Computed properties of Cs4TeSeS4 (Cm)

Cs4TeSeS4 was modelled from Cs2SeS2 (Cmc21; itself a constructed crystal) by replacing 50% of the Se by Te in an ordered pattern.

How was it computed?
The geometry is from r2SCAN (our DFT code, 500 eV cutoff) under symmetry constraints. Values from the hybrid HSE06 (VASP) and PBEsol (our DFT code) follow a separate relaxation.

Computing times, on virtual CPUs of a shared AMD EPYC server
Method | k-points | One run
r2SCAN (our DFT code) | 4×4×3 | 90 s on 1 CPU
PBEsol (our DFT code) | 4×4×3 | 48 s on 1 CPU
r2SCAN+D3(BJ)-ATM (our DFT code) | 4×4×3 | 53 s on 1 CPU
DD-r2SCANH (VASP) | 2×2×2 | not given
HSE06 (VASP) | 3×3×2 | not given
One run is the wall time to compute the 10-atom cell from scratch, at fixed geometry with those k-points, plus any analysis of its bands, orbitals and charges, which differs between methods. One run of DD-r2SCANH (VASP) leaves out the run for its permittivity. Semilocal runs correct the energies, forces and stresses of HSE06 (VASP) for a coarse k-mesh, and a single run's time leaves them out.

Spin-orbit coupling is left out of the properties listed below, though the crystal holds Te. The formation energy's elemental references include the S8 molecule. The HSE06 k-mesh is coarse, which can put its gap about 0.05 eV off.

What does the calculation predict?
Property | Method and value
Band gap (eV) | r2SCAN gives 1.47, HSE06 gives 2.18, PBEsol gives 1.08
Formation energy (eV/atom) | r2SCAN gives −1.023, HSE06 gives −0.902, PBEsol gives −0.876
Volume per atom (Å³) | r2SCAN gives 36.58, HSE06 gives 37.39, PBEsol gives 33.80
Mean static permittivity | r2SCAN gives 7.8
Bulk modulus (GPa) | PBEsol gives 15
Harmonic-mean electron mass (m_e) | r2SCAN gives 0.631, HSE06 gives 0.627, PBEsol gives 0.583

In r2SCAN the valence edge is mainly S p and Te p. The hybrid DD-r2SCANH in the program VASP disagrees on the band gap, giving 2.95 eV.

What is known of its stability?
At 0 K, r2SCAN finds no imaginary vibration at the zone centre.

Where are the atoms?
The crystal is monoclinic (Cm). Its primitive cell in extended XYZ format, in Å:
10
Lattice="3.9211 -5.6556 0.0311 3.9211 5.6556 -0.0311 0 -0.0456 8.2486" pbc="T T T"
S 5.762 -1.847 2.795
S 2.147 1.82 6.915
S 2.08 -1.847 2.795
S 5.695 1.82 6.915
Te 3.921 -2.453 1.365
Se 3.921 2.356 5.666
Cs 3.921 -4.906 4.222
Cs 3.921 4.836 0.013
Cs 3.921 -1.182 5.827
Cs 3.921 1.191 1.806